Relaxed surfaces of In3BiTe (P21/m)

Miller indices refer to the conventional cell with roughly a = 7.4 Å, b = 4.8 Å, c = 10.0 Å, beta = 110.5°. A slab's termination, or an adsorbate's site, needn't be the most stable one. Unless it was free, the lattice is the bulk crystal's, which may come from another functional.

A (10-1) slab (4 Bi, 12 In and 4 Te atoms), relaxed in RPBE:
20
Lattice="4.8556 0 0 0 10.4608 0 0 0 27.4418" pbc="T T F"
In 1.214 6.905 7.522
Bi 3.642 4.024 8.169
In 1.214 0.825 8.332
Te 3.642 9.001 8.413
In 1.214 3.893 10.024
In 3.642 6.435 10.06
Te 1.214 1.305 11.577
In 3.642 9.465 11.706
Bi 1.214 6.442 11.87
In 3.642 3.102 12.783
In 1.214 4.586 14.659
Bi 3.642 1.246 15.572
In 1.214 8.684 15.736
Te 3.642 6.384 15.865
In 1.214 1.254 17.381
In 3.642 3.795 17.417
Te 1.214 9.148 19.028
In 3.642 6.864 19.11
Bi 1.214 3.665 19.272
In 3.642 0.784 19.92

A (10-1) slab with O added as an adsorbate (8 Bi, 24 In, 1 O and 8 Te atoms), relaxed in RPBE with the first 28 atoms held:
41
Lattice="9.7111 0 0 0 10.4608 0 0 0 27.4418" pbc="T T F"
In 1.214 6.905 6.272
In 6.069 6.905 6.272
Bi 3.642 4.024 6.919
Bi 8.497 4.024 6.919
In 1.214 0.825 7.082
In 6.069 0.825 7.082
Te 3.642 9.001 7.163
Te 8.497 9.001 7.163
In 1.214 3.893 8.774
In 6.069 3.893 8.774
In 3.642 6.435 8.81
In 8.497 6.435 8.81
Te 1.214 1.305 10.327
Te 6.069 1.305 10.327
In 3.642 9.465 10.456
In 8.497 9.465 10.456
Bi 1.214 6.442 10.62
Bi 6.069 6.442 10.62
In 3.642 3.102 11.533
In 8.497 3.102 11.533
In 1.214 4.586 13.409
In 6.069 4.586 13.409
Bi 3.642 1.246 14.322
Bi 8.497 1.246 14.322
In 1.214 8.684 14.486
In 6.069 8.684 14.486
Te 3.642 6.384 14.615
Te 8.497 6.384 14.615
In 1.215 0.991 16.074
In 3.657 3.803 16.121
In 8.476 3.802 16.122
In 6.066 1.226 16.201
Te 1.21 8.917 17.805
Te 6.064 9.142 17.755
Bi 1.212 4.127 17.92
In 3.853 6.867 17.858
In 8.272 6.864 17.861
Bi 6.065 3.697 17.988
O 1.223 1.889 18.107
In 3.227 0.79 19.02
In 8.906 0.804 19.006

A (10-1) slab with O added as an adsorbate (8 Bi, 24 In, 1 O and 8 Te atoms), relaxed in RPBE with the first 28 atoms held:
41
Lattice="9.7111 0 0 0 10.4608 0 0 0 27.4418" pbc="T T F"
In 1.214 6.905 6.272
In 6.069 6.905 6.272
Bi 3.642 4.024 6.919
Bi 8.497 4.024 6.919
In 1.214 0.825 7.082
In 6.069 0.825 7.082
Te 3.642 9.001 7.163
Te 8.497 9.001 7.163
In 1.214 3.893 8.774
In 6.069 3.893 8.774
In 3.642 6.435 8.81
In 8.497 6.435 8.81
Te 1.214 1.305 10.327
Te 6.069 1.305 10.327
In 3.642 9.465 10.456
In 8.497 9.465 10.456
Bi 1.214 6.442 10.62
Bi 6.069 6.442 10.62
In 3.642 3.102 11.533
In 8.497 3.102 11.533
In 1.214 4.586 13.409
In 6.069 4.586 13.409
Bi 3.642 1.246 14.322
Bi 8.497 1.246 14.322
In 1.214 8.684 14.486
In 6.069 8.684 14.486
Te 3.642 6.384 14.615
Te 8.497 6.384 14.615
In 8.299 3.807 16.035
In 6.061 1.177 16.146
In 1.25 1.226 16.168
In 3.776 3.753 16.169
O 0.119 4.626 17.33
Te 1.277 9.051 17.734
Te 6.072 9.104 17.802
In 3.717 6.826 17.852
Bi 6.138 3.559 18.059
In 8.752 6.531 18.079
Bi 1.597 3.386 18.299
In 3.73 0.529 18.604
In 8.596 0.651 18.709

A (10-1) slab with O added as an adsorbate (8 Bi, 24 In, 1 O and 8 Te atoms), relaxed in RPBE with the first 28 atoms held:
41
Lattice="9.7111 0 0 0 10.4608 0 0 0 27.4418" pbc="T T F"
In 1.214 6.905 6.272
In 6.069 6.905 6.272
Bi 3.642 4.024 6.919
Bi 8.497 4.024 6.919
In 1.214 0.825 7.082
In 6.069 0.825 7.082
Te 3.642 9.001 7.163
Te 8.497 9.001 7.163
In 1.214 3.893 8.774
In 6.069 3.893 8.774
In 3.642 6.435 8.81
In 8.497 6.435 8.81
Te 1.214 1.305 10.327
Te 6.069 1.305 10.327
In 3.642 9.465 10.456
In 8.497 9.465 10.456
Bi 1.214 6.442 10.62
Bi 6.069 6.442 10.62
In 3.642 3.102 11.533
In 8.497 3.102 11.533
In 1.214 4.586 13.409
In 6.069 4.586 13.409
Bi 3.642 1.246 14.322
Bi 8.497 1.246 14.322
In 1.214 8.684 14.486
In 6.069 8.684 14.486
Te 3.642 6.384 14.615
Te 8.497 6.384 14.615
In 1.242 1.255 16.05
In 8.648 3.759 16.109
In 3.902 3.794 16.216
In 6.087 1.402 16.301
In 8.364 7.404 17.474
Te 6.01 9.049 17.715
Te 1.105 8.98 17.761
In 3.695 6.756 17.892
Bi 1.378 3.557 18.054
Bi 6.5 4.185 18.213
In 3.545 1.017 18.521
In 8.52 1.047 18.472
O 7.9 5.796 18.647

A (10-1) slab (8 Bi, 24 In and 8 Te atoms), relaxed in RPBE with the first 28 atoms held:
40
Lattice="9.7111 0 0 0 10.4608 0 0 0 27.4418" pbc="T T F"
In 1.214 6.905 6.272
In 6.069 6.905 6.272
Bi 3.642 4.024 6.919
Bi 8.497 4.024 6.919
In 1.214 0.825 7.082
In 6.069 0.825 7.082
Te 3.642 9.001 7.163
Te 8.497 9.001 7.163
In 1.214 3.893 8.774
In 6.069 3.893 8.774
In 3.642 6.435 8.81
In 8.497 6.435 8.81
Te 1.214 1.305 10.327
Te 6.069 1.305 10.327
In 3.642 9.465 10.456
In 8.497 9.465 10.456
Bi 1.214 6.442 10.62
Bi 6.069 6.442 10.62
In 3.642 3.102 11.533
In 8.497 3.102 11.533
In 1.214 4.586 13.409
In 6.069 4.586 13.409
Bi 3.642 1.246 14.322
Bi 8.497 1.246 14.322
In 1.214 8.684 14.486
In 6.069 8.684 14.486
Te 3.642 6.384 14.615
Te 8.497 6.384 14.615
In 1.214 1.256 16.117
In 6.069 1.251 16.115
In 3.643 3.8 16.16
In 8.496 3.8 16.159
Te 1.214 9.137 17.79
Te 6.069 9.138 17.793
In 3.634 6.906 17.854
In 8.506 6.907 17.853
Bi 1.214 3.675 18.003
Bi 6.07 3.668 18.004
In 3.645 0.841 18.607
In 8.493 0.841 18.606

A (10-1) slab with CO added as an adsorbate (8 Bi, 1 C, 24 In, 1 O and 8 Te atoms), relaxed in RPBE with the first 28 atoms held:
42
Lattice="9.7111 0 0 0 10.4608 0 0 0 27.4418" pbc="T T F"
In 1.214 6.905 6.272
In 6.069 6.905 6.272
Bi 3.642 4.024 6.919
Bi 8.497 4.024 6.919
In 1.214 0.825 7.082
In 6.069 0.825 7.082
Te 3.642 9.001 7.163
Te 8.497 9.001 7.163
In 1.214 3.893 8.774
In 6.069 3.893 8.774
In 3.642 6.435 8.81
In 8.497 6.435 8.81
Te 1.214 1.305 10.327
Te 6.069 1.305 10.327
In 3.642 9.465 10.456
In 8.497 9.465 10.456
Bi 1.214 6.442 10.62
Bi 6.069 6.442 10.62
In 3.642 3.102 11.533
In 8.497 3.102 11.533
In 1.214 4.586 13.409
In 6.069 4.586 13.409
Bi 3.642 1.246 14.322
Bi 8.497 1.246 14.322
In 1.214 8.684 14.486
In 6.069 8.684 14.486
Te 3.642 6.384 14.615
Te 8.497 6.384 14.615
In 1.214 1.253 16.112
In 6.07 1.255 16.118
In 3.642 3.802 16.16
In 8.499 3.801 16.161
Te 1.214 9.136 17.788
Te 6.068 9.141 17.791
In 3.644 6.906 17.862
In 8.491 6.905 17.862
Bi 1.216 3.667 18.006
Bi 6.071 3.674 18.004
In 3.632 0.845 18.592
In 8.507 0.85 18.601
C 6.81 1.298 22.604
O 5.752 1.483 22.988

A (10-1) slab (4 Bi, 12 In and 4 Te atoms), relaxed in r2SCAN+rVV10:
20
Lattice="4.6823 0 0 0 10.103 0 0 0 26.4749" pbc="T T F"
In 1.171 6.801 7.389
Bi 3.512 3.92 8.028
In 1.171 0.918 8.097
Te 3.512 8.831 8.363
In 1.171 3.814 9.863
In 3.512 6.29 9.859
Te 1.171 1.182 11.227
Bi 1.171 6.366 11.644
In 3.512 9.116 11.705
In 3.512 2.924 12.436
In 1.171 4.303 14.039
Bi 3.512 0.861 14.831
In 1.171 8.214 14.77
Te 3.512 6.046 15.248
In 1.171 0.937 16.616
In 3.512 3.413 16.612
Te 1.171 8.5 18.111
Bi 1.171 3.307 18.447
In 3.512 6.309 18.378
In 3.512 0.426 19.086

A (10-1) slab (4 Bi, 12 In and 4 Te atoms), relaxed in r2SCAN+rVV10 with the first 10 atoms held:
20
Lattice="4.6823 0 0 0 10.103 0 0 0 28.1028" pbc="T T F"
In 1.171 4.367 11.411
In 1.171 8.228 12.162
Bi 3.512 0.802 12.301
Te 3.512 6.052 12.719
In 3.512 3.376 13.964
In 1.171 0.976 14.139
Te 1.171 8.403 15.384
Bi 1.171 3.55 15.802
In 3.512 6.227 15.94
In 3.512 10.087 16.692
Te 1.171 0.803 8.536
Bi 1.171 6.616 8.796
In 3.512 4.97 9.205
In 3.512 2.156 9.615
In 3.512 8.749 9.726
In 1.171 5.706 18.376
In 1.171 2.196 18.488
In 1.171 9.484 18.898
Bi 3.512 7.839 19.306
Te 3.512 3.548 19.567

A (001) slab (4 Bi, 12 In and 4 Te atoms), relaxed in r2SCAN+rVV10:
20
Lattice="4.6823 0 0 0 7.322 0 0 0 33.3987" pbc="T T F"
In 1.171 4.953 7.619
Te 3.512 6.57 8.929
Bi 1.171 3.078 10.243
In 3.512 1.443 10.831
In 1.171 6.104 11.1
In 3.512 5.235 13.01
In 1.171 2.568 13.191
Bi 3.512 0.915 13.873
Te 1.171 4.775 15.115
In 1.171 1.79 16.538
In 3.512 6.146 16.861
Te 3.512 3.161 18.284
Bi 1.171 7.021 19.525
In 3.512 5.368 20.207
In 1.171 2.701 20.388
In 3.512 1.832 22.298
In 1.171 6.492 22.567
Bi 3.512 4.857 23.155
Te 1.171 1.365 24.469
In 3.512 2.982 25.78

A (10-2) slab (6 Bi, 18 In and 6 Te atoms), relaxed in r2SCAN+rVV10:
30
Lattice="4.6823 0 0 0 14.6215 0 0 0 28.1383" pbc="T T F"
Bi 3.512 4.483 7.372
In 1.171 7.038 7.788
In 1.171 3.302 8.721
Te 1.171 0.39 8.815
In 3.512 12.742 8.904
Te 3.512 8.63 9.517
In 3.512 5.777 10.058
In 1.171 10.486 10.376
In 3.512 1.425 10.644
Bi 1.171 4.773 11.501
Bi 3.512 13.169 12.05
In 1.171 1.905 12.777
In 3.512 7.099 13.268
Te 1.171 9.274 13.302
In 1.171 12.186 13.503
In 3.512 0.096 14.635
Te 3.512 3.008 14.837
In 1.171 5.183 14.871
In 3.512 10.377 15.361
Bi 1.171 13.735 16.088
Bi 3.512 7.509 16.638
In 1.171 10.857 17.495
In 3.512 1.796 17.763
In 1.171 6.505 18.08
Te 1.171 3.653 18.621
In 1.171 14.161 19.235
Te 3.512 11.892 19.323
In 3.512 8.98 19.417
In 3.512 5.244 20.351
Bi 1.171 7.799 20.767

A (100) slab (4 Bi, 12 In and 4 Te atoms), relaxed in r2SCAN+rVV10 with the first 9 atoms held:
20
Lattice="4.6823 0 0 0 9.8781 0 0 0 27.7368" pbc="T T F"
Te 3.512 8.11 11.382
In 1.171 5.985 11.573
Te 1.171 1.768 11.73
In 3.512 0.556 13.62
In 3.512 7 14.117
Bi 3.512 3.984 14.655
Bi 1.171 8.381 15.343
In 1.171 5.364 15.881
In 1.171 1.93 16.378
Bi 3.512 1.463 7.562
In 3.512 4.393 7.562
Bi 1.171 5.857 8.454
In 1.171 2.693 8.966
In 1.171 9.283 9.507
In 3.512 3.891 11.511
Te 3.512 0.746 18.148
In 3.512 6.514 18.116
In 1.171 8.645 18.531
Te 1.171 4.379 18.658
In 3.512 2.92 20.254

A (102) slab (8 Bi, 24 In and 8 Te atoms), relaxed in r2SCAN+rVV10:
40
Lattice="4.6823 0 0 0 20.2548 0 0 0 27.0219" pbc="T T F"
Bi 1.171 2.089 7.207
In 3.512 16.411 7.284
In 3.512 0.386 7.444
Te 3.512 6.079 7.819
In 3.512 9.256 8.52
In 1.171 4.565 9.095
In 1.171 12.195 9.052
Te 1.171 15.244 9.053
In 1.171 0.242 9.693
Bi 3.512 18.65 9.666
In 3.512 2.933 10.591
In 3.512 6.77 10.621
Bi 1.171 8.694 10.795
Te 3.512 12.302 11.206
In 3.512 15.627 11.158
Te 1.171 1.468 12.303
In 1.171 18.511 12.537
In 1.171 10.994 12.887
Bi 3.512 4.947 13.017
In 1.171 6.75 13.128
In 3.512 13.505 13.894
Bi 1.171 15.308 14.005
In 3.512 9.261 14.135
In 3.512 1.744 14.485
Te 3.512 18.787 14.719
Te 1.171 7.953 15.816
In 1.171 4.627 15.864
Bi 3.512 11.561 16.227
In 1.171 13.485 16.401
In 1.171 17.322 16.431
In 3.512 20.013 17.329
Bi 1.171 1.605 17.356
In 3.512 15.69 17.926
Te 3.512 5.011 17.969
In 3.512 8.059 17.97
In 1.171 10.999 18.502
Te 1.171 14.176 19.203
In 1.171 19.869 19.578
In 1.171 3.844 19.738
Bi 3.512 18.166 19.815
